Relaxed point defects in MgNa3SbS (P4/nmm)

Each is one defect in a periodic cell, named by the atoms that it adds and removes. Nearby atoms may have rearranged, and its site needn't be the most stable one. Unless it was free, the lattice is the bulk crystal's, which may come from another functional.

One Sb vacancy (Mg8Na24S8Sb7, charge -3), relaxed in r2SCAN+rVV10:
47
Lattice="9.4615 0 0 0 9.4615 0 0 0 13.6941" pbc="T T T"
Mg 3.341 1.334 0.156
Mg 1.032 8.481 0.15
Mg 8.489 0.991 0.274
Mg 1.375 3.347 0.261
Sb 5.878 1.167 1.627
Sb 1.198 5.948 1.623
Sb 5.913 5.913 1.565
Na 3.39 1.253 3.546
Na 1.111 8.442 3.542
Na 8.392 1.163 3.575
Na 1.191 3.429 3.562
Na 5.912 3.536 3.628
Na 3.54 5.906 3.626
Na 8.293 5.912 3.629
Na 5.918 8.291 3.626
S 3.573 8.251 5.239
S 3.602 3.603 5.288
S 8.227 3.596 5.267
S 8.222 8.222 5.289
Na 3.526 1.182 6.775
Na 8.313 1.184 6.773
Na 1.179 3.516 6.769
Na 5.916 3.562 6.85
Na 3.567 5.915 6.849
Na 8.267 5.907 6.85
Na 1.181 8.303 6.774
Na 5.91 8.262 6.849
S 5.927 1.187 8.414
S 1.181 5.902 8.413
S 5.929 5.901 8.435
S 1.185 1.183 8.456
Na 3.565 1.215 10.047
Na 3.562 5.976 10.039
Na 1.152 8.266 10.046
Na 5.854 8.269 10.04
Na 8.282 1.148 10.082
Na 1.217 3.549 10.079
Na 6.005 3.549 10.057
Na 8.282 5.826 10.059
Sb 3.654 3.638 11.946
Sb 8.189 8.175 11.951
Sb 3.447 8.379 12.114
Sb 8.41 3.414 12.213
Mg 3.505 5.949 13.622
Mg 5.878 8.323 13.623
Mg 5.94 3.491 13.653
Mg 8.333 5.886 13.652

One Sb vacancy (Mg8Na24S8Sb7, charge -1), relaxed in r2SCAN+rVV10:
47
Lattice="9.4615 0 0 0 9.4615 0 0 0 13.6941" pbc="T T T"
Mg 1.186 3.385 0.043
Mg 5.917 3.524 0.011
Mg 8.301 5.909 0.011
Mg 8.445 1.183 0.052
Sb 5.871 1.161 1.624
Sb 5.915 5.913 1.615
Sb 1.202 5.954 1.619
Na 3.441 1.201 3.654
Na 8.346 1.222 3.656
Na 1.131 3.482 3.657
Na 5.916 3.542 3.66
Na 3.54 5.912 3.657
Na 8.289 5.911 3.658
Na 5.91 8.286 3.658
Na 1.169 8.392 3.652
S 3.573 3.577 5.266
S 8.226 3.598 5.293
S 3.568 8.258 5.263
S 8.247 8.251 5.266
Na 3.532 1.182 6.817
Na 8.296 1.188 6.811
Na 1.175 3.533 6.81
Na 1.179 8.296 6.814
Na 5.91 3.558 6.858
Na 3.559 5.913 6.854
Na 8.271 5.913 6.858
Na 5.911 8.269 6.854
S 5.922 1.186 8.441
S 1.182 5.907 8.441
S 1.185 1.182 8.461
S 5.932 5.898 8.473
Na 3.559 1.174 10.029
Na 8.286 1.178 10.048
Na 1.185 3.543 10.047
Na 5.924 3.539 10.049
Na 3.557 5.89 10.021
Na 8.292 5.903 10.05
Na 1.189 8.27 10.028
Na 5.937 8.273 10.021
Sb 3.593 8.235 11.982
Sb 8.291 3.536 12.092
Sb 3.56 3.554 12.079
Sb 8.272 8.27 12.085
Mg 3.381 1.13 13.611
Mg 1.237 8.445 13.61
Mg 3.544 5.929 13.671
Mg 5.897 8.283 13.672

One interstitial S atom (Mg8Na24S9Sb8, charge -2), loosely relaxed in r2SCAN+rVV10:
49
Lattice="9.4615 0 0 0 9.4615 0 0 0 13.6941" pbc="T T T"
Mg 3.551 1.358 0.174
Mg 5.739 3.545 0.173
Mg 1.355 3.55 0.177
Mg 3.547 5.742 0.176
Sb 1.048 1.046 1.586
Sb 6.066 1.031 1.592
Sb 6.054 6.05 1.582
Sb 1.03 6.066 1.59
S 3.547 3.549 1.738
Na 3.548 1.315 3.508
Na 5.786 3.547 3.505
Na 1.307 3.553 3.508
Na 3.548 5.784 3.509
Na 8.284 1.187 3.648
Na 8.274 5.906 3.648
Na 1.191 8.283 3.648
Na 5.902 8.277 3.648
S 8.278 3.547 5.251
S 3.546 8.278 5.253
S 8.277 8.278 5.302
S 3.547 3.548 5.429
Na 3.548 1.178 6.838
Na 8.278 1.182 6.837
Na 1.176 3.549 6.838
Na 5.916 3.55 6.838
Na 3.55 5.919 6.838
Na 8.281 5.913 6.837
Na 1.18 8.279 6.837
Na 5.912 8.282 6.837
S 1.169 1.171 8.396
S 5.925 1.173 8.398
S 1.17 5.928 8.395
S 5.928 5.929 8.396
Na 3.545 1.173 10.048
Na 8.278 1.222 10.023
Na 1.171 3.551 10.047
Na 5.923 3.553 10.048
Na 3.548 5.925 10.047
Na 8.279 5.88 10.022
Na 1.215 8.282 10.021
Na 5.874 8.282 10.023
Sb 3.544 3.552 11.901
Sb 8.278 8.281 11.886
Sb 8.278 3.554 12.083
Sb 3.543 8.28 12.083
Mg 8.287 1.151 13.596
Mg 8.274 5.952 13.595
Mg 1.145 8.285 13.596
Mg 5.946 8.273 13.594
